Relaxed structures from a DFT study of these cases:
- tetrakis(dimethylamido)hafnium adsorbed on a full inhibitor layer of trimethylamine (bound by NMe3 → C3H8N* + ½ H2; 3.4 per nm²) on bare W(110)
- the reaction Hf(NMe2)4 → C8H23HfN4* + H* (by C-H scission; Hf(NMe2)4 = tetrakis(dimethylamido)hafnium) at a full inhibitor layer of trimethylamine (bound by NMe3 → C3H8N* + ½ H2; 3.4 per nm²) on bare W(110)
- the reaction [C3H8N]* + Hf(NMe2)4 → NMe2* + [C3H8N]Hf(NMe2)3* (Hf(NMe2)4 = tetrakis(dimethylamido)hafnium) at a full inhibitor layer of trimethylamine (bound by NMe3 → C3H8N* + ½ H2; 3.4 per nm²) on bare W(110)
- the reaction Hf(NMe2)4 → Hf(NMe2)3* + NMe2* (Hf(NMe2)4 = tetrakis(dimethylamido)hafnium) at a full inhibitor layer of trimethylamine (bound by NMe3 → C3H8N* + ½ H2; 3.4 per nm²) on bare W(110)
- tetrakis(dimethylamido)hafnium adsorbed on a full inhibitor layer of trimethylamine (bound by NMe3 → C3H8N* + ½ H2; 3.4 per nm²), less one molecule per cell, on bare W(110)
- the reaction Hf(NMe2)4 → C8H23HfN4* + H* (by C-H scission; Hf(NMe2)4 = tetrakis(dimethylamido)hafnium) at a full inhibitor layer of trimethylamine (bound by NMe3 → C3H8N* + ½ H2; 3.4 per nm²), less one molecule per cell, on bare W(110)
- the reaction [C3H8N]* + Hf(NMe2)4 → NMe2* + [C3H8N]Hf(NMe2)3* (Hf(NMe2)4 = tetrakis(dimethylamido)hafnium) at a full inhibitor layer of trimethylamine (bound by NMe3 → C3H8N* + ½ H2; 3.4 per nm²), less one molecule per cell, on bare W(110)

They can include metastable forms and reference structures, such as a clean host or a free molecule. Learned potentials proposed many of the starting structures, and made any amorphous part.

A slab (C20H56HfN8W84), relaxed in r2SCAN+rVV10 with the first 42 atoms held:
169
Lattice="12.9382 0 0 -5.9863 11.47 0 0 0 30" pbc="T T F"
W 3.862 0.273 6
W 11.586 0.819 6
W 6.373 1.365 6
W 1.159 1.912 6
W 8.883 2.458 6
W 3.669 3.004 6
W -1.545 3.55 6
W 6.179 4.096 6
W 0.965 4.643 6
W 8.69 5.189 6
W 3.476 5.735 6
W -1.738 6.281 6
W 5.986 6.827 6
W 0.772 7.374 6
W 8.497 7.92 6
W 3.283 8.466 6
W -1.931 9.012 6
W 5.793 9.558 6
W 0.579 10.104 6
W -4.635 10.651 6
W 3.09 11.197 6
W 0 0 8.235
W 7.724 0.546 8.235
W 2.51 1.092 8.235
W 10.235 1.639 8.235
W 5.021 2.185 8.235
W -0.193 2.731 8.235
W 7.531 3.277 8.235
W 2.317 3.823 8.235
W 10.042 4.37 8.235
W 4.828 4.916 8.235
W -0.386 5.462 8.235
W 7.338 6.008 8.235
W 2.124 6.554 8.235
W -3.09 7.101 8.235
W 4.635 7.647 8.235
W -0.579 8.193 8.235
W 7.145 8.739 8.235
W 1.931 9.285 8.235
W -3.283 9.832 8.235
W 4.441 10.378 8.235
W -0.772 10.924 8.235
W 3.856 0.27 10.477
W 11.598 0.829 10.472
W 6.367 1.371 10.487
W 1.158 1.908 10.457
W 8.89 2.453 10.464
W 3.67 2.997 10.475
W -1.545 3.55 10.481
W 6.184 4.096 10.491
W 0.96 4.638 10.471
W 8.689 5.18 10.483
W 3.478 5.744 10.47
W -1.743 6.271 10.473
W 5.998 6.83 10.467
W 0.773 7.384 10.476
W 8.494 7.904 10.49
W 3.273 8.465 10.476
W -1.941 9.007 10.481
W 5.782 9.55 10.46
W 0.578 10.104 10.455
W -4.636 10.641 10.48
W 3.077 11.188 10.47
W -0.001 0.003 12.607
W 7.74 0.558 12.608
W 2.494 1.07 12.627
W 10.211 1.596 12.607
W 2.3 3.843 12.623
W 4.806 4.928 12.588
W -0.348 5.5 12.63
W 4.609 7.686 12.645
W -0.598 8.196 12.615
W 4.465 10.398 12.613
W -0.802 10.897 12.619
W -0.187 2.702 12.723
W 7.574 3.266 12.712
W 10.086 4.357 12.661
W 2.131 6.559 12.677
W -3.114 7.094 12.667
W 7.101 8.686 12.652
W 1.936 9.323 12.714
W -3.334 9.803 12.744
W 5.055 2.157 12.763
W 7.305 5.963 12.756
H 3.934 3.637 13.654
C 4.241 0.773 14.338
C -1.178 4.266 14.372
C -4.184 8.516 14.375
C 2.982 7.564 14.509
H -1.365 11.201 14.593
H 3.172 0.752 14.692
H -0.569 5.132 14.746
H -3.68 7.561 14.741
H 4.089 7.77 14.662
H 7.676 8.379 14.696
C 7.736 4.187 14.783
N -0.555 3.012 14.905
H -2.171 4.414 14.857
H 5.225 4.767 14.907
N 7.194 5.585 14.924
N 2.306 8.849 14.921
H 10.494 2.073 15.044
N 5.003 1.757 15.135
N -3.595 9.692 15.055
H 6.694 0.523 15.172
H 8.786 4.144 15.156
H 0.504 7.825 15.222
H 4.123 9.902 15.151
H -5.49 10.595 15.186
H 1.255 3.993 15.31
H 2.783 6.784 15.269
H 7.14 3.492 15.388
H 5.346 6.484 15.367
H -1.744 8.803 15.411
H 3.369 3.009 15.533
C 5.827 5.52 15.457
C 11.422 2.174 15.628
H -1.634 6.657 15.735
C 1.121 8.563 15.741
C 3.191 9.726 15.703
H 11.845 1.181 15.777
C 0.598 3.256 15.782
C -4.594 10.465 15.802
C 6.102 1.127 15.866
H 1.142 2.319 15.898
H 0.55 9.482 15.874
H 2.702 10.687 15.865
C -2.507 9.342 15.969
H -4.186 11.447 16.048
C 4.161 2.495 16.077
H 6.737 1.892 16.308
H 6.002 8.129 16.25
H -2.074 10.256 16.38
H 5.798 5.195 16.514
H 11.176 2.639 16.595
H 4.77 3.226 16.608
H 5.71 0.485 16.67
H 1.424 8.163 16.72
H 3.433 9.255 16.667
H -4.851 9.935 16.726
H 3.716 1.808 16.812
H 0.265 3.621 16.764
H -0.646 5.687 16.843
Hf 8.297 5.809 16.784
C -1.475 6.407 16.787
H -2.893 8.729 16.794
H -1.132 7.316 17.307
C 6.209 8.138 17.322
H 8.945 2.957 17.396
N -2.674 5.881 17.399
N 7.459 7.468 17.636
H 6.246 9.193 17.627
H 5.349 7.686 17.844
N 7.601 4.415 18.109
H 7.537 2.306 18.249
C 8.262 3.133 18.234
H -1.603 4.686 18.784
C -2.355 5.491 18.766
C 7.967 7.927 18.918
H 8.157 9.011 18.907
H 6.086 5.55 19.007
H 5.826 3.795 19.073
C 6.59 4.588 19.125
H 8.851 3.056 19.162
H 8.902 7.429 19.175
H 9.7 5.145 19.303
H -1.927 6.337 19.326
H 7.248 7.734 19.729
H 7.014 4.554 20.142

A slab (C20H56HfN8W84), relaxed in r2SCAN+rVV10 with the first 42 atoms held:
169
Lattice="12.9382 0 0 -5.9863 11.47 0 0 0 30" pbc="T T F"
W 3.862 0.273 6
W 11.586 0.819 6
W 6.373 1.365 6
W 1.159 1.912 6
W 8.883 2.458 6
W 3.669 3.004 6
W -1.545 3.55 6
W 6.179 4.096 6
W 0.965 4.643 6
W 8.69 5.189 6
W 3.476 5.735 6
W -1.738 6.281 6
W 5.986 6.827 6
W 0.772 7.374 6
W 8.497 7.92 6
W 3.283 8.466 6
W -1.931 9.012 6
W 5.793 9.558 6
W 0.579 10.104 6
W -4.635 10.651 6
W 3.09 11.197 6
W 0 0 8.235
W 7.724 0.546 8.235
W 2.51 1.092 8.235
W 10.235 1.639 8.235
W 5.021 2.185 8.235
W -0.193 2.731 8.235
W 7.531 3.277 8.235
W 2.317 3.823 8.235
W 10.042 4.37 8.235
W 4.828 4.916 8.235
W -0.386 5.462 8.235
W 7.338 6.008 8.235
W 2.124 6.554 8.235
W -3.09 7.101 8.235
W 4.635 7.647 8.235
W -0.579 8.193 8.235
W 7.145 8.739 8.235
W 1.931 9.285 8.235
W -3.283 9.832 8.235
W 4.441 10.378 8.235
W -0.772 10.924 8.235
W 1.162 1.907 10.443
W 3.863 0.27 10.475
W 11.595 0.831 10.467
W 6.368 1.365 10.473
W 8.892 2.472 10.479
W 3.67 2.994 10.472
W -1.545 3.555 10.487
W 6.181 4.097 10.483
W 0.964 4.638 10.478
W 8.681 5.193 10.47
W 3.475 5.743 10.477
W -1.747 6.265 10.485
W 5.994 6.833 10.465
W 0.772 7.381 10.488
W 8.495 7.912 10.482
W 3.272 8.462 10.481
W -1.938 9.012 10.478
W 5.783 9.55 10.457
W 0.58 10.102 10.459
W -4.634 10.645 10.477
W 3.08 11.189 10.47
W 0.013 0.015 12.601
W 7.754 0.557 12.607
W 2.517 1.089 12.623
W 10.226 1.596 12.609
W 2.303 3.834 12.616
W 4.831 4.913 12.594
W 4.618 7.699 12.649
W -0.585 8.205 12.62
W 4.475 10.397 12.612
W -0.781 10.903 12.628
W 5.037 2.181 12.737
W -0.184 2.706 12.671
W 7.578 3.249 12.654
W 10.081 4.384 12.74
W -0.396 5.511 12.659
W 7.317 5.991 12.719
W 2.121 6.563 12.718
W -3.113 7.127 12.662
W 7.112 8.705 12.651
W 1.952 9.317 12.717
W -3.324 9.821 12.744
H 3.13 5.091 13.742
C 4.224 0.821 14.325
C -4.17 8.542 14.383
C -1.358 4.386 14.519
C 3.014 7.591 14.536
H 3.144 0.735 14.646
C 8.07 4.287 14.627
H -0.534 5.171 14.643
H 4.134 7.788 14.649
H -1.311 11.3 14.641
H 7.688 8.401 14.696
H 5.498 4.454 14.753
H -3.65 7.596 14.754
H 10.388 2.099 14.93
N -0.674 3.088 14.861
H 9.129 4.42 14.943
N 7.306 5.563 14.888
N 2.357 8.888 14.928
N 4.867 1.912 15.085
N -3.601 9.733 15.054
H 4.186 9.929 15.123
H 7.674 3.441 15.214
H -5.508 10.608 15.169
H 6.694 0.908 15.306
H 3.09 2.98 15.272
H 5.328 6.154 15.314
H 2.842 6.847 15.337
H 0.548 7.89 15.265
H 1.126 4.034 15.387
H -1.972 4.677 15.387
C 5.951 5.267 15.371
H -1.725 8.899 15.417
C 11.329 2.162 15.505
H 11.772 1.17 15.576
C 3.252 9.777 15.681
C 0.444 3.286 15.798
H -1.493 6.812 15.774
C 1.179 8.626 15.767
C -4.616 10.492 15.793
H 2.77 10.746 15.818
C 5.976 1.455 15.923
H 0.976 2.34 15.911
C 3.896 2.627 15.914
H 0.622 9.555 15.895
H 1.764 0.009 16.041
C -2.505 9.418 15.97
H 5.94 7.916 16.11
H 6.463 2.323 16.366
H 4.372 3.477 16.399
H 5.942 4.879 16.403
H -2.099 10.346 16.375
H 11.071 2.536 16.508
H 5.607 0.806 16.733
H 3.492 1.959 16.689
H 1.492 8.235 16.747
H 3.495 9.33 16.657
H -4.875 9.957 16.714
H 0.066 3.619 16.775
Hf 8.364 5.927 16.751
C -1.388 6.593 16.838
H -2.873 8.799 16.799
H -0.579 5.856 16.949
C 6.113 8.062 17.179
H -1.05 7.51 17.347
N -2.627 6.113 17.41
H 6.096 9.147 17.352
H 9.373 3.242 17.467
N 7.381 7.493 17.597
H 5.261 7.635 17.733
H 7.948 2.329 17.976
N 7.733 4.44 18.002
C 8.531 3.243 18.164
H 5.929 3.593 18.71
H 6.018 5.365 18.775
C -2.381 5.778 18.809
C 6.599 4.449 18.896
H -1.623 4.984 18.898
C 7.767 8.011 18.897
H 7.856 9.108 18.879
H 8.944 3.159 19.182
H 8.727 7.605 19.215
H 9.65 5.436 19.31
H -1.997 6.65 19.361
H 7.021 7.761 19.668
H 6.91 4.385 19.951

A slab (C12H32N4W84), relaxed in r2SCAN+rVV10 with the first 42 atoms held:
132
Lattice="12.9382 0 0 -5.9863 11.47 0 0 0 25" pbc="T T F"
W 3.862 0.273 6
W 11.586 0.819 6
W 6.373 1.365 6
W 1.159 1.912 6
W 8.883 2.458 6
W 3.669 3.004 6
W -1.545 3.55 6
W 6.179 4.096 6
W 0.965 4.643 6
W 8.69 5.189 6
W 3.476 5.735 6
W -1.738 6.281 6
W 5.986 6.827 6
W 0.772 7.374 6
W 8.497 7.92 6
W 3.283 8.466 6
W -1.931 9.012 6
W 5.793 9.558 6
W 0.579 10.104 6
W -4.635 10.651 6
W 3.09 11.197 6
W 0 0 8.235
W 7.724 0.546 8.235
W 2.51 1.092 8.235
W 10.235 1.639 8.235
W 5.021 2.185 8.235
W -0.193 2.731 8.235
W 7.531 3.277 8.235
W 2.317 3.823 8.235
W 10.042 4.37 8.235
W 4.828 4.916 8.235
W -0.386 5.462 8.235
W 7.338 6.008 8.235
W 2.124 6.554 8.235
W -3.09 7.101 8.235
W 4.635 7.647 8.235
W -0.579 8.193 8.235
W 7.145 8.739 8.235
W 1.931 9.285 8.235
W -3.283 9.832 8.235
W 4.441 10.378 8.235
W -0.772 10.924 8.235
W 3.859 0.268 10.484
W 11.599 0.833 10.474
W 6.368 1.357 10.471
W 1.157 1.909 10.465
W 8.889 2.464 10.47
W 3.665 2.995 10.468
W -1.542 3.554 10.485
W 6.171 4.084 10.47
W 0.963 4.634 10.483
W 8.685 5.193 10.463
W 3.477 5.742 10.473
W -1.741 6.27 10.473
W 5.992 6.83 10.465
W 0.775 7.383 10.48
W 8.5 7.926 10.478
W 3.278 8.462 10.485
W -1.936 9.01 10.481
W 5.784 9.554 10.468
W 0.58 10.102 10.463
W -4.634 10.646 10.484
W 3.081 11.185 10.476
W 0.013 0.024 12.616
W 7.747 0.546 12.607
W 2.511 1.084 12.643
W 10.218 1.617 12.62
W 7.565 3.266 12.615
W 2.329 3.849 12.607
W 4.829 4.904 12.601
W 7.306 5.946 12.617
W -3.136 7.098 12.643
W -0.592 8.197 12.612
W 4.479 10.402 12.618
W -0.786 10.904 12.637
W 5.039 2.178 12.733
W -0.204 2.721 12.738
W 10.041 4.362 12.683
W -0.404 5.493 12.659
W 2.124 6.529 12.659
W 4.641 7.663 12.674
W 7.116 8.702 12.656
W 1.945 9.307 12.731
W -3.309 9.809 12.764
C 4.26 0.883 14.408
C -4.157 8.447 14.375
C -1.276 4.419 14.482
C 3.006 7.61 14.468
H -3.708 7.471 14.724
H 7.706 8.365 14.716
H -1.277 11.378 14.738
H 3.207 0.871 14.785
H 10.582 4.378 14.793
H 4.092 7.641 14.77
N -0.615 3.14 14.929
N 2.368 8.901 14.917
N 5.016 2.018 14.982
H 10.482 2.118 15.099
H -0.874 5.264 15.074
H 2.603 6.776 15.073
N -3.495 9.579 15.072
H 4.227 9.896 15.067
H 6.74 0.848 15.199
H 3.297 3.175 15.236
H 1.188 4.144 15.297
H 0.554 7.923 15.299
H -1.727 8.495 15.327
H -5.3 10.625 15.269
C 3.302 9.769 15.646
C 6.201 1.624 15.749
C 11.41 2.258 15.669
H 11.884 1.286 15.81
C 4.21 2.944 15.781
C 0.546 3.41 15.79
C 1.208 8.651 15.785
H 2.847 10.747 15.796
H 1.101 2.482 15.926
H 6.855 2.491 15.859
H 4.775 3.868 15.919
C -2.387 9.13 15.92
H 0.662 9.586 15.917
C -4.437 10.358 15.883
H -3.951 11.27 16.232
H -1.828 9.995 16.279
H 11.156 2.707 16.64
H 3.564 9.315 16.613
H 5.904 1.247 16.739
H 3.973 2.5 16.759
H 0.216 3.797 16.764
H 1.538 8.265 16.759
H -2.772 8.569 16.782
H -4.765 9.77 16.75

A slab (C20H56HfN8W84), relaxed in r2SCAN+rVV10 with the first 42 atoms held:
169
Lattice="12.9382 0 0 -5.9863 11.47 0 0 0 30" pbc="T T F"
W 3.862 0.273 6
W 11.586 0.819 6
W 6.373 1.365 6
W 1.159 1.912 6
W 8.883 2.458 6
W 3.669 3.004 6
W -1.545 3.55 6
W 6.179 4.096 6
W 0.965 4.643 6
W 8.69 5.189 6
W 3.476 5.735 6
W -1.738 6.281 6
W 5.986 6.827 6
W 0.772 7.374 6
W 8.497 7.92 6
W 3.283 8.466 6
W -1.931 9.012 6
W 5.793 9.558 6
W 0.579 10.104 6
W -4.635 10.651 6
W 3.09 11.197 6
W 0 0 8.235
W 7.724 0.546 8.235
W 2.51 1.092 8.235
W 10.235 1.639 8.235
W 5.021 2.185 8.235
W -0.193 2.731 8.235
W 7.531 3.277 8.235
W 2.317 3.823 8.235
W 10.042 4.37 8.235
W 4.828 4.916 8.235
W -0.386 5.462 8.235
W 7.338 6.008 8.235
W 2.124 6.554 8.235
W -3.09 7.101 8.235
W 4.635 7.647 8.235
W -0.579 8.193 8.235
W 7.145 8.739 8.235
W 1.931 9.285 8.235
W -3.283 9.832 8.235
W 4.441 10.378 8.235
W -0.772 10.924 8.235
W 3.855 0.27 10.478
W 11.597 0.832 10.475
W 6.362 1.36 10.474
W 1.157 1.91 10.456
W 8.889 2.461 10.466
W 3.67 2.997 10.476
W -1.54 3.553 10.473
W 6.183 4.098 10.487
W 0.968 4.638 10.479
W 8.688 5.193 10.474
W 3.482 5.74 10.475
W -1.743 6.272 10.473
W 5.997 6.829 10.479
W 0.775 7.383 10.475
W 8.492 7.908 10.498
W 3.276 8.461 10.477
W -1.941 9.008 10.481
W 5.783 9.55 10.464
W 0.577 10.102 10.451
W -4.637 10.641 10.483
W 3.08 11.187 10.467
W -0.004 0.009 12.608
W 7.739 0.532 12.612
W 2.498 1.091 12.626
W 10.21 1.593 12.614
W 7.569 3.233 12.605
W 2.336 3.849 12.618
W 4.808 4.901 12.6
W -0.347 5.508 12.633
W -0.601 8.197 12.612
W 4.464 10.399 12.618
W -0.8 10.907 12.619
W 5.033 2.167 12.747
W -0.19 2.725 12.727
W 10.071 4.35 12.65
W 2.145 6.54 12.688
W -3.123 7.086 12.662
W 4.617 7.693 12.653
W 7.102 8.692 12.668
W 1.924 9.323 12.694
W 7.324 5.944 12.765
W -3.332 9.8 12.754
C 4.224 0.8 14.319
C -1.177 4.251 14.336
C -4.19 8.532 14.429
C 2.952 7.576 14.522
H -1.375 11.232 14.583
H 3.148 0.763 14.658
H -2.235 4.328 14.716
H 4.048 7.842 14.658
H 7.659 8.449 14.739
H 7.154 3.416 14.775
H -0.654 5.149 14.771
H -3.702 7.578 14.788
N -0.557 3.02 14.917
H 5.13 4.746 14.875
N 2.224 8.846 14.894
N 4.955 1.796 15.131
H 10.508 2.054 15.063
N 7.109 5.533 15.137
N -3.554 9.711 15.064
H 6.649 0.576 15.222
H 0.437 7.779 15.162
H 3.994 9.962 15.176
H -5.4 10.702 15.191
H 1.24 4.033 15.292
H 8.71 4.143 15.302
H 5.232 6.484 15.282
H 2.789 6.812 15.307
H 3.335 3.074 15.435
C 7.629 4.191 15.433
H -1.763 8.703 15.414
C 5.677 5.514 15.475
C 11.427 2.185 15.652
C 1.029 8.536 15.688
C 3.036 9.787 15.679
H 2.514 10.742 15.748
H 11.867 1.202 15.821
C 0.589 3.308 15.789
H -2.208 6.262 15.766
H 0.439 9.445 15.805
C -4.509 10.543 15.807
C 6.029 1.167 15.902
H 1.141 2.381 15.943
H 1.93 0.039 16.028
C 4.075 2.538 16.03
C -2.457 9.341 15.961
H 5.619 8.407 16.083
H -1.936 10.242 16.288
H 6.643 1.927 16.379
H 7.361 3.858 16.45
H 5.496 5.222 16.525
H 11.165 2.658 16.611
H 4.664 3.251 16.605
H 5.61 0.511 16.681
H 3.572 1.855 16.733
H 1.322 8.147 16.675
H 3.217 9.383 16.684
H -4.782 10.04 16.739
H 0.25 3.708 16.755
C -1.977 6.202 16.835
H -2.848 8.815 16.843
H -1.506 5.228 17.033
Hf 7.862 6.49 16.976
H -1.221 6.975 17.043
H 5.867 9.858 17.037
C 5.8 8.761 17.102
N -3.161 6.388 17.641
N 7.004 8.187 17.655
H 4.919 8.524 17.72
H 8.724 3.961 18.456
N 7.121 5.323 18.485
H 7.135 3.209 18.694
H 5.385 6.452 18.832
C 7.748 4.096 18.929
H 5.146 4.7 18.939
C 7.326 8.777 18.938
H 7.454 9.867 18.854
C -2.809 6.427 19.048
C 5.853 5.52 19.152
H -2.21 5.547 19.327
H -2.205 7.316 19.286
H 8.251 8.365 19.341
H 9.237 6.434 19.676
H 6.525 8.602 19.672
H 7.9 4.097 20.019
H 5.975 5.557 20.245

A slab (C20H56HfN8W84), relaxed in r2SCAN+rVV10 with the first 42 atoms held:
169
Lattice="12.9382 0 0 -5.9863 11.47 0 0 0 30" pbc="T T F"
W 3.862 0.273 6
W 11.586 0.819 6
W 6.373 1.365 6
W 1.159 1.912 6
W 8.883 2.458 6
W 3.669 3.004 6
W -1.545 3.55 6
W 6.179 4.096 6
W 0.965 4.643 6
W 8.69 5.189 6
W 3.476 5.735 6
W -1.738 6.281 6
W 5.986 6.827 6
W 0.772 7.374 6
W 8.497 7.92 6
W 3.283 8.466 6
W -1.931 9.012 6
W 5.793 9.558 6
W 0.579 10.104 6
W -4.635 10.651 6
W 3.09 11.197 6
W 0 0 8.235
W 7.724 0.546 8.235
W 2.51 1.092 8.235
W 10.235 1.639 8.235
W 5.021 2.185 8.235
W -0.193 2.731 8.235
W 7.531 3.277 8.235
W 2.317 3.823 8.235
W 10.042 4.37 8.235
W 4.828 4.916 8.235
W -0.386 5.462 8.235
W 7.338 6.008 8.235
W 2.124 6.554 8.235
W -3.09 7.101 8.235
W 4.635 7.647 8.235
W -0.579 8.193 8.235
W 7.145 8.739 8.235
W 1.931 9.285 8.235
W -3.283 9.832 8.235
W 4.441 10.378 8.235
W -0.772 10.924 8.235
W 3.868 0.279 10.497
W 11.599 0.834 10.473
W 6.38 1.369 10.48
W 1.164 1.905 10.465
W 8.892 2.478 10.491
W 3.664 2.999 10.46
W -1.536 3.556 10.494
W 6.164 4.065 10.476
W 0.955 4.638 10.473
W 8.679 5.18 10.466
W 3.474 5.739 10.463
W -1.752 6.258 10.475
W 5.989 6.829 10.456
W 0.771 7.388 10.48
W 8.503 7.93 10.466
W 3.276 8.462 10.485
W -1.937 9.012 10.476
W 5.787 9.551 10.465
W 0.576 10.113 10.467
W -4.631 10.644 10.477
W 3.084 11.181 10.468
W 0.011 0.023 12.617
W 7.757 0.53 12.615
W 2.516 1.117 12.622
W 10.256 1.587 12.593
W 2.333 3.835 12.589
W 4.816 4.898 12.572
W -0.423 5.538 12.637
W 7.294 5.978 12.556
W -3.133 7.119 12.618
W -0.579 8.212 12.61
W 4.488 10.383 12.621
W -0.74 10.918 12.625
W -0.176 2.721 12.722
W 7.56 3.256 12.717
W 2.137 6.531 12.665
W 4.638 7.659 12.668
W 7.128 8.723 12.651
W 1.964 9.312 12.741
W 5.039 2.181 12.831
W 10.021 4.371 12.815
W -3.277 9.871 12.767
C -4.12 8.44 14.361
C -1.361 4.501 14.546
C 3.036 7.452 14.508
N 8.515 3.916 14.554
H -0.689 5.426 14.64
H 7.692 5.922 14.676
H -3.612 7.494 14.704
H 4.158 7.567 14.687
H 7.755 8.326 14.72
N -0.444 3.358 14.913
N 2.41 8.757 14.923
H 3.362 4.292 14.993
N -3.491 9.604 15.034
H 9.095 1.978 15.144
C 5.424 2.434 15.113
H 1.174 4.673 15.147
H 4.295 9.684 15.097
H 2.799 1.683 15.244
H 11.071 1.824 15.205
H 6.206 3.198 15.22
H -5.361 10.522 15.247
C 8.076 5.094 15.297
H 2.793 6.679 15.261
H 0.59 7.787 15.282
H -1.709 8.547 15.282
H 5.821 1.455 15.428
H -2.033 4.722 15.391
C 8.807 2.93 15.591
C -1.031 2.283 15.723
C 0.669 3.887 15.712
C 3.351 9.616 15.655
H 2.934 10.615 15.746
C 1.24 8.514 15.777
C -2.329 9.244 15.848
C -4.468 10.332 15.849
H -0.269 1.512 15.856
H 1.362 3.08 15.915
H 8.905 5.53 15.879
H 0.695 9.448 15.91
C 3.865 4.161 15.968
H 7.273 4.838 16.003
H 4.717 4.85 15.959
H -1.736 10.139 16.049
N 4.366 2.795 16.123
C 3.337 1.764 16.205
H 7.919 2.743 16.216
H -4.049 11.281 16.171
H 9.587 3.29 16.274
H 3.833 0.806 16.386
H 7.287 0.337 16.493
H 3.563 9.191 16.65
H -1.346 2.668 16.705
H 0.287 4.295 16.661
H -4.739 9.733 16.731
H 3.184 4.405 16.789
H 1.561 8.121 16.755
H -2.649 8.784 16.795
H 2.656 1.98 17.029
C 7.619 0.299 17.534
H 8.709 0.455 17.537
H 6.438 6.522 17.563
Hf 5.678 2.795 17.862
H 1.45 10.751 17.911
H 4.867 5.823 17.974
H 8.489 5.316 18.246
N 6.946 1.291 18.334
C 5.912 5.878 18.286
N 6.519 4.564 18.365
H 8.356 3.676 18.89
C 7.876 4.657 18.877
H 4.252 0.453 19.023
N 4.249 2.542 19.279
H 5.939 6.385 19.261
H 2.663 1.138 19.407
C 3.742 1.224 19.607
C 7.33 1.191 19.731
H 8.414 1.328 19.862
H 2.529 3.61 19.897
H 4.032 4.55 19.852
H 7.892 5.064 19.898
H 7.072 0.206 20.146
C 3.614 3.568 20.077
H 6.821 1.948 20.335
H 3.895 0.99 20.671
H 3.755 3.385 21.154

A slab (C20H56HfN8W84), relaxed in r2SCAN+rVV10 with the first 42 atoms held:
169
Lattice="12.9382 0 0 -5.9863 11.47 0 0 0 30" pbc="T T F"
W 3.862 0.273 6
W 11.586 0.819 6
W 6.373 1.365 6
W 1.159 1.912 6
W 8.883 2.458 6
W 3.669 3.004 6
W -1.545 3.55 6
W 6.179 4.096 6
W 0.965 4.643 6
W 8.69 5.189 6
W 3.476 5.735 6
W -1.738 6.281 6
W 5.986 6.827 6
W 0.772 7.374 6
W 8.497 7.92 6
W 3.283 8.466 6
W -1.931 9.012 6
W 5.793 9.558 6
W 0.579 10.104 6
W -4.635 10.651 6
W 3.09 11.197 6
W 0 0 8.235
W 7.724 0.546 8.235
W 2.51 1.092 8.235
W 10.235 1.639 8.235
W 5.021 2.185 8.235
W -0.193 2.731 8.235
W 7.531 3.277 8.235
W 2.317 3.823 8.235
W 10.042 4.37 8.235
W 4.828 4.916 8.235
W -0.386 5.462 8.235
W 7.338 6.008 8.235
W 2.124 6.554 8.235
W -3.09 7.101 8.235
W 4.635 7.647 8.235
W -0.579 8.193 8.235
W 7.145 8.739 8.235
W 1.931 9.285 8.235
W -3.283 9.832 8.235
W 4.441 10.378 8.235
W -0.772 10.924 8.235
W 3.869 0.28 10.497
W 11.6 0.834 10.473
W 6.381 1.37 10.48
W 1.164 1.905 10.464
W 8.891 2.478 10.49
W 3.664 2.999 10.46
W -1.536 3.555 10.493
W 6.165 4.065 10.476
W 0.955 4.637 10.473
W 8.679 5.18 10.466
W 3.474 5.739 10.464
W -1.751 6.256 10.477
W 5.989 6.83 10.456
W 0.77 7.387 10.481
W 8.503 7.929 10.465
W 3.276 8.462 10.485
W -1.937 9.011 10.476
W 5.788 9.552 10.465
W 0.575 10.113 10.467
W -4.631 10.644 10.476
W 3.083 11.181 10.469
W 0.011 0.023 12.617
W 7.757 0.53 12.614
W 2.515 1.117 12.621
W 10.255 1.586 12.594
W 2.334 3.834 12.591
W 4.817 4.899 12.573
W -0.424 5.535 12.638
W 7.294 5.978 12.555
W -3.131 7.123 12.619
W -0.579 8.21 12.611
W 4.489 10.382 12.62
W -0.74 10.919 12.623
W -0.179 2.723 12.723
W 7.559 3.256 12.719
W 2.136 6.529 12.666
W 4.638 7.659 12.667
W 7.129 8.724 12.651
W 1.965 9.31 12.74
W 5.039 2.183 12.833
W 10.016 4.372 12.815
W -3.275 9.871 12.765
C -4.119 8.44 14.361
C -1.361 4.497 14.544
C 3.034 7.455 14.506
N 8.512 3.926 14.555
H -0.689 5.421 14.643
H 7.669 5.927 14.674
H -3.613 7.493 14.704
H 4.155 7.566 14.689
H 7.755 8.33 14.718
N -0.447 3.353 14.915
N 2.41 8.762 14.92
H 3.361 4.285 15.005
N -3.49 9.604 15.034
C 5.424 2.434 15.116
H 4.301 9.673 15.097
H 11.068 1.817 15.199
H 9.096 1.992 15.155
H 6.205 3.199 15.22
H 1.171 4.667 15.155
H -5.355 10.529 15.243
H 2.797 1.694 15.259
C 8.067 5.103 15.294
H 2.785 6.682 15.257
H 0.591 7.793 15.283
H -1.709 8.545 15.281
H 5.824 1.456 15.43
H -2.04 4.72 15.383
C 8.806 2.945 15.596
C -1.038 2.277 15.722
C 0.665 3.879 15.717
C 3.354 9.619 15.651
H 2.947 10.622 15.731
C 1.237 8.526 15.773
C -2.328 9.243 15.847
C -4.466 10.332 15.849
H -0.276 1.507 15.859
H 1.358 3.072 15.916
H 8.893 5.55 15.871
H 0.689 9.461 15.89
C 3.865 4.158 15.98
H 7.268 4.843 16.004
H 4.713 4.852 15.972
H -1.735 10.138 16.048
N 4.371 2.793 16.134
C 3.342 1.763 16.216
H 7.917 2.76 16.22
H -4.044 11.277 16.176
H 9.583 3.31 16.28
H 3.836 0.802 16.383
H 7.319 0.358 16.475
H -1.358 2.661 16.702
H 0.282 4.282 16.668
H 3.557 9.2 16.65
H -4.744 9.729 16.727
H 3.183 4.396 16.801
H 1.553 8.146 16.757
H -2.648 8.783 16.795
H 2.666 1.974 17.046
C 7.646 0.307 17.516
H 8.736 0.459 17.527
H 6.407 6.505 17.569
Hf 5.687 2.786 17.871
H 1.473 10.755 17.88
H 4.856 5.784 18.02
H 8.496 5.321 18.24
N 6.972 1.292 18.324
C 5.908 5.857 18.306
N 6.534 4.551 18.378
H 8.381 3.683 18.893
C 7.894 4.66 18.878
H 4.24 0.455 18.956
N 4.278 2.532 19.307
H 5.951 6.368 19.278
H 2.678 1.143 19.429
C 3.765 1.207 19.593
C 7.364 1.187 19.719
H 8.448 1.325 19.843
H 7.913 5.075 19.896
H 4.101 4.515 19.971
H 7.109 0.201 20.134
H 2.597 3.58 20.051
C 3.689 3.526 20.177
H 6.858 1.943 20.327
H 3.954 0.92 20.639
H 3.88 3.298 21.236
